Relaxed point defects in HgZn2Te3 (Cc)

Each is one defect in a periodic cell, named by the atoms that it adds and removes. Nearby atoms may have rearranged, and its site needn't be the most stable one. Unless it was free, the lattice is the bulk crystal's, which may come from another functional.

One Hg vacancy (Hg9Te30Zn20), relaxed in r2SCAN+rVV10:
59
Lattice="-10.1195 0 7.1711 -8.904 -6.6098 -7.1857 17.808 0 14.3714" pbc="T T T"
Zn -6.447 -5.502 -3.628
Te -6.479 -5.52 -0.962
Te -14.089 -5.529 -0.944
Te -2.45 -3.15 -0.928
Hg -3.795 -5.461 -0.072
Hg -11.429 -5.484 -0.022
Zn -7.601 -3.333 0.021
Te -3.875 -1.081 2.633
Te -7.539 -3.398 2.678
Te 0.071 -3.409 2.657
Te -11.353 -5.392 2.799
Te -3.756 -5.386 2.771
Hg -1.155 -0.96 3.504
Zn -8.836 -5.506 3.592
Zn -1.244 -5.5 3.568
Zn 2.539 -3.252 3.603
Zn -12.661 -3.237 3.594
Zn -5.05 -3.24 3.594
Te -8.957 -5.512 6.237
Te -1.373 -5.526 6.223
Te -5.001 -3.15 6.247
Te 6.514 -5.525 6.327
Te 2.654 -3.185 6.262
Te -1.182 -1.218 6.342
Te 6.424 -1.236 6.412
Te -8.964 -0.97 6.546
Zn -10.035 -3.263 7.147
Hg -6.299 -5.475 7.183
Hg 1.283 -5.474 7.191
Zn 5.161 -3.461 7.153
Zn -2.519 -3.336 7.182
Zn -6.435 -1.102 7.15
Zn 1.311 -1.109 7.199
Te 8.997 -5.342 9.642
Te -2.41 -3.45 9.836
Te 5.2 -3.452 9.833
Te -6.423 -1.074 9.825
Te 8.794 -1.082 9.808
Te 1.188 -1.101 9.851
Te -6.232 -5.385 10.003
Te 1.333 -5.396 10.006
Zn 7.719 -3.341 10.729
Hg 11.446 -1.149 10.747
Zn 3.851 -5.523 10.777
Hg -3.766 -1.167 10.77
Hg 3.863 -1.158 10.757
Zn -3.737 -5.52 10.885
Zn 0.043 -3.261 10.908
Te 7.746 -3.192 13.4
Te -0.015 -3.38 13.527
Te 3.888 -1.245 13.577
Te 11.535 -1.208 13.575
Zn 2.467 -3.353 14.338
Zn -1.131 -1.164 14.306
Zn 14.068 -0.986 14.333
Zn 6.404 -1.121 14.361
Te 2.674 -3.449 17.01
Te 6.319 -1.075 17.014
Hg 8.937 -1.139 18.161

One interstitial H atom (HHg8Te24Zn16, charge +1), loosely relaxed in r2SCAN+rVV10:
49
Lattice="-6.3148 6.6098 7.174 -6.3148 -6.6098 7.174 8.904 6.6098 7.1857" pbc="T T T"
Te 0.058 1.254 3.147
Hg -1.301 -1.281 3.574
Te -4.942 -3.081 6.265
Te -5.131 1.086 6.274
Te -1.16 3.504 6.324
Te -1.174 -1.223 6.401
Te -4.952 5.314 6.364
Te 2.62 5.391 6.396
Hg -2.444 1.155 7.136
Zn -6.35 -1.058 7.227
Zn -6.318 3.237 7.216
Zn 1.318 3.288 7.239
Zn 5.103 5.505 7.208
Zn -2.49 5.58 7.25
H -6.236 -5.221 8.634
Te 4.988 5.58 9.838
Te -2.41 -3.417 9.865
Te -6.395 -1.042 9.859
Te -6.19 3.14 9.853
Te 1.38 3.17 9.877
Te -2.599 5.564 9.872
Te -2.457 1.272 9.965
Te 1.362 7.88 9.979
Hg -3.709 -1.099 10.746
Hg 0.097 5.506 10.714
Zn -7.579 1.113 10.818
Zn 0.012 1.111 10.785
Zn -3.732 3.392 10.82
Zn 3.848 3.41 10.782
Zn 3.824 7.736 10.834
Zn -7.615 -3.109 10.871
Zn -3.647 7.741 10.887
Te -7.631 1.106 13.448
Te -0.097 1.105 13.43
Te 0.146 10.088 13.445
Te -3.652 3.488 13.46
Te -3.832 7.723 13.498
Te 0.104 5.408 13.554
Hg 2.658 1.111 13.653
Hg -4.939 1.165 14.321
Zn -8.783 3.253 14.398
Zn -1.185 3.314 14.402
Zn -5 5.537 14.404
Hg -1.133 7.776 14.351
Te -1.115 3.16 17.039
Te -5.115 5.555 17.035
Te -1.151 7.889 17.178
Hg -2.421 5.493 17.849
Zn -6.255 3.381 17.976

One interstitial H atom (HHg8Te24Zn16, charge -1), relaxed in r2SCAN+rVV10:
49
Lattice="-6.3148 6.6098 7.174 -6.3148 -6.6098 7.174 8.904 6.6098 7.1857" pbc="T T T"
Te -0.05 1.211 2.706
Hg -1.419 -1.137 3.461
Te -4.92 -3.144 6.234
Te -5.096 1.081 6.234
Te -1.131 3.417 6.2
Te 2.631 5.341 6.222
Te -1.183 -1.239 6.345
Te -4.956 5.367 6.341
Zn -2.431 5.52 7.077
Zn -6.287 -1.088 7.195
Zn 1.336 3.283 7.164
Zn 5.056 5.52 7.167
Hg -2.396 1.11 7.271
Te -2.354 5.54 9.692
Te -6.286 -1.083 9.82
Te 1.399 3.073 9.819
Te -6.321 3.181 9.772
Te 4.837 5.527 9.793
Te -2.545 -3.683 9.874
Te 1.386 7.924 9.91
Te -2.6 1.481 10.034
Hg -3.382 -1.125 10.427
Zn -7.517 -3.21 10.731
Zn -7.535 1.045 10.723
Zn -0.131 1.114 10.748
Hg 0.31 5.482 10.682
Zn 3.846 3.296 10.783
Zn 3.837 7.767 10.79
Zn -4.15 4.093 11.006
Zn -4.177 6.955 11.019
H -4.957 5.493 11.509
Te -7.618 1.115 13.355
Te -0.045 1.074 13.404
Te 0.135 10.084 13.398
Te -3.642 3.471 13.529
Te 0.147 5.357 13.52
Te -3.82 7.677 13.515
Hg -4.922 1.072 14.221
Hg 2.666 1.146 14.235
Hg -1.102 7.747 14.279
Zn 2.617 9.855 14.322
Zn -1.16 3.241 14.376
Zn -8.758 3.258 14.444
Zn -5.024 5.519 14.454
Te -1.108 3.198 17.017
Te -5.227 5.53 17.066
Te -1.141 7.808 17.12
Zn -6.417 3.325 17.908
Hg -2.52 5.479 17.862

One interstitial H atom (HHg8Te24Zn16, atomic moments summing to 0.6 μB), loosely relaxed in r2SCAN+rVV10:
49
Lattice="-6.3148 6.6098 7.174 -6.3148 -6.6098 7.174 8.904 6.6098 7.1857" pbc="T T T"
H -0.067 1.284 1.515
Te 0.066 1.245 3.404
Hg -1.296 -1.24 3.599
Te -4.904 -3.075 6.202
Te -5.172 1.097 6.245
Te -1.176 3.524 6.349
Te -4.943 5.356 6.308
Te -1.196 -1.228 6.437
Te 2.607 5.384 6.386
Hg -2.495 1.166 7.089
Zn -6.297 -1.099 7.199
Zn -6.27 3.295 7.184
Zn 1.315 3.267 7.217
Zn 5.1 5.549 7.161
Zn -2.52 5.583 7.247
Te -6.399 -1.063 9.843
Te -6.19 3.169 9.837
Te 5.002 5.575 9.795
Te -2.41 -3.427 9.87
Te -2.48 1.276 9.924
Te 1.39 3.172 9.856
Te -2.597 5.576 9.874
Te 1.36 7.881 9.969
Hg -3.714 -1.096 10.736
Zn 0.001 1.107 10.724
Hg 0.103 5.499 10.726
Zn -7.543 1.118 10.805
Zn -3.733 3.396 10.814
Zn 3.866 3.41 10.761
Zn 3.836 7.724 10.804
Zn -7.61 -3.137 10.888
Zn -3.648 7.741 10.912
Te -0.135 1.1 13.333
Te -7.633 1.107 13.441
Te -3.676 3.499 13.45
Te 0.16 10.108 13.442
Te -3.766 7.719 13.533
Te 0.126 5.377 13.559
Hg 2.61 1.156 14.062
Hg -4.952 1.164 14.312
Zn -1.198 3.261 14.341
Zn -8.804 3.25 14.396
Zn -5.012 5.558 14.386
Hg -1.073 7.772 14.358
Te -1.097 3.137 16.994
Te -5.093 5.552 17.017
Te -1.12 7.892 17.171
Hg -2.386 5.48 17.833
Zn -6.247 3.393 17.976

One interstitial O atom (Hg8OTe24Zn16, charge -2), loosely relaxed in r2SCAN+rVV10:
49
Lattice="-6.3148 6.6098 7.174 -6.3148 -6.6098 7.174 8.904 6.6098 7.1857" pbc="T T T"
Te 0.105 1.254 2.761
Hg -1.183 -1.121 3.483
Te -5.159 1.088 6.243
Te -1.255 3.489 6.154
Te -4.961 -3.212 6.337
Te -1.295 -1.278 6.292
Te -5.021 5.447 6.437
Te 2.49 5.142 6.513
Zn -6.288 -1.09 7.172
Hg -2.402 1.148 7.225
Zn -6.284 3.262 7.169
Zn -2.497 5.541 7.156
Zn 4.999 5.579 7.162
Zn 1.01 2.734 7.424
O 0.093 1.151 8.104
Te -2.378 -3.418 9.828
Te -6.402 -1.073 9.819
Te -6.222 3.145 9.827
Te -2.563 5.469 9.796
Te 5.033 5.569 9.828
Te 1.358 7.846 9.888
Te 1.509 3.287 10.021
Zn 0.038 1.093 10.074
Te -2.601 1.212 10.055
Zn -7.578 -3.247 10.718
Zn -3.677 7.682 10.67
Zn -7.565 1.09 10.816
Hg 0.084 5.552 10.8
Zn 3.802 7.704 10.809
Zn 0.07 9.895 10.845
Hg -3.763 -1.187 10.919
Zn -3.784 3.379 10.897
Zn 3.957 3.418 10.888
Te -0.198 1.075 13.244
Te -3.658 7.679 13.279
Te -7.561 1.066 13.448
Te -3.798 3.673 13.501
Te 0.134 10.108 13.483
Te 0.11 5.32 13.617
Hg -4.686 1.132 14.108
Hg 2.354 1.157 14.282
Zn -1.328 3.191 14.288
Zn -8.774 3.2 14.363
Hg -1.062 7.745 14.354
Zn -5.378 6.119 14.615
Te -1.124 3.104 16.965
Te -5.002 5.391 17.141
Te -1.148 7.851 17.187
Hg -2.316 5.417 17.98

One interstitial O atom (Hg8OTe24Zn16), loosely relaxed in r2SCAN+rVV10:
49
Lattice="-6.3148 6.6098 7.174 -6.3148 -6.6098 7.174 8.904 6.6098 7.1857" pbc="T T T"
Te 0.109 1.207 2.769
Hg -1.229 -1.105 3.554
Te -4.976 -3.148 6.211
Te -5.142 1.1 6.248
Te -1.16 3.446 6.24
Te -1.189 -1.213 6.367
Te -5.006 5.317 6.418
Te 2.591 5.379 6.368
Hg -6.237 -5.486 7.113
Zn -6.302 -1.082 7.164
Hg -2.475 1.172 7.216
Zn 1.303 3.249 7.177
Zn -2.5 5.476 7.233
Zn 5.074 5.547 7.186
O -4.799 3.089 9.543
Te -6.711 3.094 9.58
Te -2.478 -3.446 9.753
Te -6.376 -1.108 9.807
Te 1.406 3.131 9.821
Te 4.983 5.526 9.82
Te -2.455 5.577 9.851
Te 1.414 7.905 9.941
Te -2.291 1.182 10.003
Hg -3.7 -1.109 10.719
Hg 0.225 5.51 10.699
Zn -7.501 -3.286 10.773
Zn -7.639 0.951 10.802
Zn 0.167 1.021 10.792
Zn -3.468 3.377 10.845
Zn 3.85 3.351 10.758
Zn -3.716 7.685 10.763
Zn 3.89 7.715 10.802
Te -0.039 10.08 13.266
Te -7.675 1.053 13.413
Te -0.016 1.073 13.425
Te -3.656 3.46 13.436
Te -3.859 7.699 13.391
Te 0.123 5.369 13.535
Zn 2.393 9.841 14.126
Hg -4.99 1.146 14.289
Zn -8.816 3.261 14.291
Zn -5.006 5.532 14.337
Hg -1.184 7.723 14.28
Zn -1.177 3.249 14.363
Te -1.055 3.129 17.007
Te -5.034 5.491 16.973
Te -1.199 7.809 17.118
Zn -6.337 3.372 17.812
Hg -2.384 5.401 17.96

One interstitial O atom (Hg8OTe24Zn16, charge -1, atomic moments summing to 0.7 μB), relaxed in r2SCAN+rVV10:
49
Lattice="-6.3148 6.6098 7.174 -6.3148 -6.6098 7.174 8.904 6.6098 7.1857" pbc="T T T"
Te 0.034 1.213 2.718
Hg -1.234 -1.139 3.556
Te -1.255 3.351 6.057
Te -5.155 1.098 6.221
Te -4.967 -3.17 6.272
Te 2.701 5.374 6.273
Te -1.152 -1.25 6.39
Te 2.303 1.297 6.355
Te -4.776 5.345 6.44
Hg -2.482 1.092 7.117
Zn -6.263 3.332 7.133
Zn 5.136 5.515 7.223
Zn 0.942 3.856 7.513
Zn -1.803 5.519 7.472
O -0.015 5.395 8.26
Te -6.408 -1.098 9.744
Te -2.427 -3.524 9.839
Te -6.265 3.147 9.79
Te -2.449 1.28 9.944
Te 4.98 5.521 9.855
Te 1.471 3.031 9.995
Te -2.807 5.545 9.958
Te 1.367 7.897 10.048
Hg 0.006 5.418 10.543
Zn -7.614 -3.281 10.621
Hg -3.691 -1.146 10.618
Zn -7.587 1.069 10.692
Zn 0.023 1.026 10.826
Zn 3.944 3.288 10.822
Zn 3.867 7.747 10.764
Zn -3.849 3.323 10.858
Zn -3.86 7.733 10.937
Te -7.671 1.15 13.317
Te -0.03 1.068 13.45
Te 0.064 5.402 13.412
Te -3.751 3.391 13.48
Te 0.135 10.062 13.451
Hg 2.696 1.008 14.231
Hg -1.33 7.735 14.201
Zn -1.249 3.273 14.252
Zn 2.557 5.528 14.279
Zn -4.923 5.586 14.321
Hg -5.066 0.948 14.426
Zn -8.809 3.263 14.367
Te -1.174 3.201 16.906
Te -5.117 5.515 16.999
Te -1.162 7.768 17.062
Zn -6.287 3.385 17.984
Hg -2.481 5.456 18.032

One interstitial Cl atom (ClHg8Te24Zn16, charge -1), relaxed in r2SCAN+rVV10:
49
Lattice="-6.3148 6.6098 7.174 -6.3148 -6.6098 7.174 8.904 6.6098 7.1857" pbc="T T T"
Te 0.046 1.22 2.711
Hg -1.217 -1.138 3.529
Te -1.275 3.294 6.026
Te -4.94 -3.132 6.307
Te -5.164 1.058 6.263
Te 2.389 1.219 6.317
Te 2.772 5.388 6.264
Te -1.141 -1.274 6.372
Te -4.876 5.348 6.373
Hg -6.187 -5.528 7.05
Hg -2.477 1.055 7.086
Zn -6.305 -1.091 7.249
Zn -6.245 3.276 7.172
Zn -2.296 5.499 7.223
Zn 5.174 5.511 7.224
Zn 1.177 3.457 7.27
Cl -0.004 5.39 8.101
Te -2.396 -3.526 9.846
Te -6.229 3.146 9.81
Te -6.343 -1.103 9.864
Te -2.41 1.318 9.925
Te 4.998 5.511 9.862
Te -2.713 5.575 9.947
Te 1.459 3.094 10.006
Te 1.379 7.846 10.003
Zn -7.618 -3.295 10.617
Hg -3.572 -1.12 10.618
Zn -7.568 1.08 10.717
Zn 0.054 1.074 10.835
Zn -3.799 3.384 10.8
Zn 3.83 7.695 10.819
Zn 3.904 3.32 10.867
Zn -3.858 7.717 10.873
Hg 0.051 5.445 10.954
Te -7.645 1.166 13.314
Te -3.658 3.536 13.431
Te 0.189 10.069 13.438
Te -0.002 1.079 13.46
Te 0.084 5.4 13.733
Hg -4.875 1.165 14.24
Hg -1.247 7.819 14.291
Zn -8.784 3.242 14.377
Zn -1.22 3.221 14.357
Zn -4.985 5.596 14.394
Te -1.191 3.138 16.977
Te -5.13 5.521 17.026
Te -1.15 7.829 17.129
Hg -2.448 5.471 17.913
Zn -6.232 3.33 17.965

One interstitial Cl atom (ClHg8Te24Zn16, charge +1), relaxed in r2SCAN+rVV10:
49
Lattice="-6.3148 6.6098 7.174 -6.3148 -6.6098 7.174 8.904 6.6098 7.1857" pbc="T T T"
Te 0.111 1.234 2.825
Hg -1.187 -1.135 3.523
Te -2.076 3.413 5.882
Te -5.407 1.061 6.25
Te -4.892 -3.107 6.366
Te -1.183 -1.225 6.369
Te 2.653 5.4 6.366
Te -5.291 5.493 6.388
Hg -2.822 0.832 7.192
Zn 5.103 5.571 7.243
Zn -2.84 5.673 7.169
Zn 1.985 3.187 7.475
Cl -0.372 3.357 7.638
Te -2.604 5.509 9.804
Te -2.382 -3.465 9.88
Te -6.339 -1.042 9.861
Te -2.416 1.294 9.949
Te -6.223 3.135 9.879
Te 5.038 5.569 9.876
Te 1.33 7.842 9.996
Te 1.592 3.149 10.098
Zn -7.509 -3.231 10.57
Hg -3.621 -1.111 10.682
Hg 0.086 5.451 10.726
Zn -7.563 1.078 10.83
Zn 0.07 1.111 10.814
Zn -3.772 3.375 10.809
Zn -3.711 7.694 10.795
Zn 3.8 7.683 10.822
Zn 0.054 9.966 10.846
Zn 4.062 3.388 10.944
Te -7.697 1.043 13.449
Te -3.761 7.61 13.439
Te -0.132 1.143 13.453
Te -3.785 3.435 13.459
Te 0.074 10.095 13.48
Te 0.053 5.274 13.574
Hg -1.055 7.699 14.318
Hg -5.034 1.081 14.367
Hg 2.503 1.319 14.362
Zn -8.735 3.25 14.427
Zn -1.352 3.25 14.407
Zn -5.042 5.539 14.434
Zn 2.506 5.46 14.427
Zn 2.511 9.893 14.439
Te -5.144 5.529 17.047
Te -1.187 3.177 17.081
Te -1.11 7.849 17.162
Hg -2.476 5.547 17.924

One interstitial Cl atom (ClHg8Te24Zn16, atomic moments summing to 0.7 μB), loosely relaxed in r2SCAN+rVV10:
49
Lattice="-6.3148 6.6098 7.174 -6.3148 -6.6098 7.174 8.904 6.6098 7.1857" pbc="T T T"
Te 0.098 1.269 2.845
Hg -1.162 -1.119 3.53
Te -2.277 3.44 5.78
Te -5.389 1.044 6.244
Te -4.856 -3.106 6.439
Te -1.188 -1.221 6.38
Te 2.654 5.367 6.386
Te -5.279 5.533 6.4
Hg -2.717 0.956 7.141
Zn -2.78 5.626 7.186
Zn 5.098 5.556 7.257
Zn 1.871 3.203 7.56
Cl -0.363 3.432 7.777
Te -6.234 3.139 9.841
Te -2.588 5.53 9.825
Te -2.38 -3.465 9.921
Te -6.35 -1.069 9.872
Te -2.408 1.283 9.941
Te 5.049 5.558 9.897
Te 1.331 7.836 9.981
Te 1.693 3.121 10.203
Zn -7.613 -3.229 10.574
Hg -3.629 -1.095 10.704
Hg 0.136 5.407 10.7
Zn -7.546 1.068 10.825
Zn 0.09 1.11 10.798
Zn -3.775 3.375 10.75
Zn -3.728 7.687 10.829
Zn 3.809 7.705 10.807
Zn 0.07 9.967 10.842
Zn 4.131 3.369 11.029
Te -7.691 1.041 13.45
Te -0.146 1.12 13.431
Te -3.843 3.434 13.385
Te -3.784 7.651 13.472
Te 0.081 10.087 13.477
Te 0.048 5.274 13.561
Hg -5.019 1.06 14.347
Zn -1.418 3.24 14.294
Hg -1.07 7.693 14.318
Hg 2.477 1.324 14.373
Zn -5.042 5.544 14.419
Zn 2.499 5.47 14.433
Zn 2.537 9.897 14.39
Zn -8.695 3.242 14.475
Te -1.245 3.15 16.897
Te -5.121 5.523 17.038
Te -1.094 7.832 17.17
Hg -2.431 5.486 17.925

One interstitial C atom (CHg8Te24Zn16, charge +2), loosely relaxed in r2SCAN+rVV10:
49
Lattice="-6.3148 6.6098 7.174 -6.3148 -6.6098 7.174 8.904 6.6098 7.1857" pbc="T T T"
Te 0.133 0.943 2.711
Hg -1.464 -1.16 3.781
Te -4.977 -3.109 6.248
Te -1.112 3.356 6.157
Te -5.18 1.073 6.251
Te 2.596 5.352 6.379
Te -1.241 -1.225 6.522
Te -4.959 5.416 6.609
Zn -2.317 5.508 6.994
Hg -2.538 1.18 7.173
Zn 1.317 3.233 7.175
Zn 5.066 5.505 7.223
C -4.981 5.51 8.937
Te -2.776 5.524 9.674
Te -6.422 -1.083 9.799
Te 1.323 3.075 9.822
Te -6.17 3.394 9.786
Te 4.901 5.533 9.849
Te -2.446 -3.462 9.858
Te 1.296 7.913 9.923
Te -2.47 1.204 9.979
Zn -7.495 -3.32 10.69
Hg -3.773 -1.157 10.733
Zn -0.001 1.039 10.815
Zn -7.509 1.118 10.762
Zn 3.751 3.378 10.806
Hg 0.387 5.473 10.804
Zn 3.742 7.684 10.824
Zn -3.704 3.306 10.859
Zn -3.731 7.737 10.879
Te -0.128 1.07 13.438
Te -7.599 1.156 13.382
Te 0.092 10.083 13.44
Te -3.683 3.494 13.467
Te -3.845 7.664 13.476
Te 0.043 5.366 13.577
Hg 2.519 1.264 14.196
Hg -4.924 1.133 14.262
Hg -1.173 7.766 14.338
Zn 2.545 9.825 14.309
Zn -8.85 3.229 14.401
Zn -1.238 3.241 14.412
Zn -5.046 5.523 14.415
Zn 2.541 5.528 14.365
Te -1.104 3.065 17.069
Te -5.064 5.518 17.071
Te -1.11 7.953 17.177
Hg -2.3 5.505 17.615
Zn -6.32 3.388 17.989

One interstitial C atom (CHg8Te24Zn16, charge +4), relaxed in r2SCAN+rVV10:
49
Lattice="-6.3148 6.6098 7.174 -6.3148 -6.6098 7.174 8.904 6.6098 7.1857" pbc="T T T"
Te 0.116 1.225 2.708
Zn -1.175 3.276 3.636
Hg -1.162 -1.044 3.659
Te -4.936 -3.113 6.303
Te -5.162 1.111 6.252
Te -1.168 3.42 6.257
Te -1.154 -1.171 6.452
Te -5.03 5.41 6.521
Te 2.568 5.403 6.471
Hg -2.509 1.155 7.133
Zn 1.301 3.229 7.07
Zn -6.25 -1.043 7.202
Zn -6.291 3.227 7.227
Zn -2.483 5.461 7.172
Zn 5.056 5.552 7.193
Te -2.392 -3.392 9.824
Te -6.42 -1.158 9.824
Te -2.579 5.455 9.799
Te 5.113 5.633 9.817
C 2.601 1.08 9.898
Te -2.691 1.218 9.937
Te 1.539 2.87 9.861
Te -6.294 3.22 9.861
Te 1.42 7.884 9.873
Zn -3.706 7.691 10.601
Hg -3.781 -1.197 10.849
Zn -0.336 1.056 10.819
Zn -3.834 3.393 10.827
Zn 4.012 3.639 10.91
Zn 3.849 7.678 10.852
Zn -7.044 1.037 10.956
Hg -0.165 5.931 11.019
Zn -0.137 9.554 11.049
Te -3.859 7.731 13.262
Te -7.794 1.086 13.403
Te -0.07 1.064 13.388
Te -3.719 3.466 13.455
Te 0.128 10.085 13.55
Te 0.13 5.336 13.68
Hg -5.113 1.167 14.185
Hg 2.575 1.23 14.238
Hg -1.246 7.728 14.176
Zn -1.265 3.204 14.29
Zn -4.966 5.604 14.252
Zn -8.768 3.328 14.356
Te -0.998 2.948 16.917
Te -4.814 5.922 17.007
Te -1.656 7.757 17.151
Hg -2.041 5.009 18.249

One interstitial C atom (CHg8Te24Zn16), relaxed in r2SCAN+rVV10:
49
Lattice="-6.3148 6.6098 7.174 -6.3148 -6.6098 7.174 8.904 6.6098 7.1857" pbc="T T T"
Te 0.16 1.311 2.409
Hg -0.934 -0.897 3.573
Zn -1.135 3.218 3.593
Te -5.192 1.157 6.246
Te -1.17 3.425 6.245
Te -1.14 -1.213 6.394
Te 2.568 5.341 6.46
Te -5.026 5.454 6.471
Te -4.866 -2.954 6.719
Hg -2.509 1.117 7.097
Zn 1.326 3.136 7.063
Zn -6.321 3.304 7.249
Zn 5.064 5.449 7.24
Zn -2.508 5.493 7.212
Zn -6.355 -0.92 7.374
Te 1.346 2.697 9.729
Te -2.507 5.428 9.849
Te -2.638 1.141 9.927
Te -6.331 3.176 9.894
Te 5.186 5.629 9.878
Te -2.423 -3.435 10.016
Te -6.663 -0.966 9.976
Te 1.309 7.722 9.996
Hg 0.274 5.167 10.651
Zn -3.806 7.624 10.658
Hg -3.959 -1.184 10.799
Zn -0.228 0.817 10.797
C 3.166 2.251 10.837
Zn -3.825 3.329 10.772
Zn 3.811 7.69 10.781
Zn -7.862 1.255 10.888
Zn 0.054 9.87 10.857
Zn 4.107 3.894 11.332
Hg 2.682 1.293 12.835
Te -3.876 7.578 13.305
Te -0.088 0.995 13.413
Te -3.68 3.406 13.426
Te -7.745 1.135 13.503
Te 0.155 5.286 13.525
Te 0.12 10.023 13.495
Hg -1.203 7.656 14.133
Hg -5.038 1.137 14.329
Zn -1.201 3.189 14.338
Zn -4.994 5.459 14.422
Zn -8.694 3.339 14.589
Te -1.047 3.028 16.979
Te -1.519 7.73 17.029
Te -5.087 5.392 17.062
Hg -2.357 5.185 18.03

One interstitial C atom (CHg8Te24Zn16, charge -2), loosely relaxed in r2SCAN+rVV10:
49
Lattice="-6.3148 6.6098 7.174 -6.3148 -6.6098 7.174 8.904 6.6098 7.1857" pbc="T T T"
Te 0.042 1.362 2.809
Te -4.993 1.135 5.934
Te -4.901 -3.174 6.046
Te -1.18 -1.231 6.315
Te -1.204 3.377 6.338
Te -4.998 5.357 6.359
Te 2.753 5.398 6.878
Zn -6.217 3.138 7.141
Hg -6.142 -5.405 7.185
Zn -2.499 5.486 7.218
Zn 5.381 5.519 7.229
Zn 1.275 3.19 7.279
Zn -2.566 -3.185 7.413
Hg -2.448 1.065 7.385
Te -5.579 -0.535 8.896
Te -6.23 2.808 9.777
Te -2.731 5.513 9.828
Te 5.191 5.529 9.837
Te 1.402 3.103 9.897
Te -2.618 -3.114 10.033
Te 1.337 7.889 10.032
Te -2.486 0.938 10.163
Hg -0.012 5.459 10.484
Zn 3.96 7.754 10.529
C -6.778 -1.083 10.601
Zn -3.722 3.173 10.635
Zn 3.958 3.334 10.624
Hg -7.176 5.291 10.567
Zn -7.493 -2.916 10.721
Zn -3.735 7.84 10.693
Zn 0.001 1.073 10.771
Zn -7.732 0.574 11.025
Hg -5.155 -1.181 11.949
Te -3.692 3.434 13.337
Te -0.012 5.372 13.333
Te 0.069 1.097 13.415
Te -3.855 7.699 13.387
Te 0.208 10.034 13.383
Te -7.792 1.186 13.615
Zn 2.502 5.517 13.794
Zn -1.217 3.239 14.255
Zn -5.026 5.506 14.326
Hg -1.165 7.756 14.27
Hg -5.089 1.263 14.404
Te -1.046 3.24 16.871
Te -5.128 5.501 16.972
Te -1.13 7.761 17.08
Zn -6.433 3.372 17.893
Hg -2.49 5.426 17.883

One interstitial C atom (CHg8Te24Zn16, charge -1, atomic moments summing to 0.5 μB), loosely relaxed in r2SCAN+rVV10:
49
Lattice="-6.3148 6.6098 7.174 -6.3148 -6.6098 7.174 8.904 6.6098 7.1857" pbc="T T T"
Te -0.019 1.432 2.857
Hg -0.997 -1.195 3.413
Te -5.094 1.153 6.037
Te -4.917 -3.263 6.125
Te -1.207 -1.212 6.338
Te -1.191 3.459 6.302
Te -5.02 5.342 6.416
Te 2.608 5.366 6.366
Zn -2.505 -3.282 7.24
Hg -2.488 1.142 7.166
Zn 1.277 3.249 7.18
Zn 5.098 5.511 7.187
Hg -6.254 -5.487 7.25
Zn -6.286 3.186 7.258
Zn -2.531 5.484 7.285
Te -5.62 -0.52 9.305
Te 1.375 3.243 9.826
Te 5.109 5.538 9.812
Te -6.35 2.913 9.895
Te -2.753 5.49 9.902
Te 1.366 7.765 9.928
Te -2.314 1.303 9.997
C -7.273 -1.035 10.467
Zn 3.883 7.704 10.622
Zn 3.849 3.425 10.681
Hg -0.07 5.479 10.738
Zn -7.648 -2.898 10.793
Hg -3.356 -1.237 10.76
Zn 0.149 1.153 10.81
Zn -3.885 3.264 10.769
Zn -3.869 7.714 10.804
Zn 0.143 9.889 10.811
Zn -7.979 0.656 11.037
Te -0.022 1.08 13.435
Te -3.7 3.456 13.421
Te -3.857 7.682 13.446
Te 0.152 10.05 13.446
Te -7.741 1.099 13.578
Te 0.158 5.352 13.559
Zn 2.733 5.468 14.049
Hg -5.016 1.133 14.259
Zn -1.214 3.252 14.336
Hg -1.136 7.716 14.307
Zn -5.057 5.512 14.382
Te -8.618 3.005 17.037
Te -1.162 3.188 16.955
Te -5.176 5.511 17.018
Te -1.334 7.837 17.106
Hg -2.519 5.424 17.924

One interstitial C atom (CHg8Te24Zn16, charge +1, atomic moments summing to 0.6 μB), loosely relaxed in r2SCAN+rVV10:
49
Lattice="-6.3148 6.6098 7.174 -6.3148 -6.6098 7.174 8.904 6.6098 7.1857" pbc="T T T"
Te -0.037 1.4 2.861
Hg -1.121 -1.145 3.481
Te -5.121 1.189 6.117
Te -4.956 -3.26 6.175
Te -1.181 -1.251 6.342
Te -1.192 3.498 6.3
Te -5.053 5.356 6.43
Te 2.597 5.38 6.44
Hg -2.443 1.107 7.071
Zn 1.281 3.22 7.186
Zn 5.109 5.519 7.224
Hg -6.328 -5.501 7.253
Zn -6.352 3.243 7.29
Zn -2.577 5.499 7.28
Te -5.516 -0.8 9.268
Te -2.373 -3.576 9.823
Te 1.397 3.204 9.831
Te 5.071 5.522 9.843
Te -2.372 1.352 9.93
Te -6.353 2.973 9.917
Te -2.721 5.512 9.892
Te 1.353 7.79 9.948
C -7.119 -1.085 10.386
Zn 3.883 3.36 10.71
Hg -0.033 5.46 10.704
Zn 3.871 7.698 10.667
Zn -7.671 -2.955 10.831
Zn 0.109 1.147 10.791
Zn -3.898 3.328 10.807
Zn -3.881 7.707 10.814
Zn 0.097 9.906 10.791
Zn -7.808 0.709 10.932
Hg -2.967 -1.15 10.971
Te -0.052 1.075 13.418
Te -3.685 3.471 13.44
Te -3.865 7.679 13.443
Te 0.125 10.075 13.432
Te -7.708 1.045 13.514
Te 0.052 5.376 13.551
Zn 2.601 5.511 13.717
Hg -5.003 1.184 14.29
Zn -8.816 3.284 14.349
Hg -1.177 7.787 14.311
Zn -1.214 3.217 14.366
Zn -5.03 5.513 14.395
Te -1.167 3.208 16.996
Te -5.197 5.52 17.017
Te -1.258 7.767 17.13
Hg -2.577 5.429 17.965
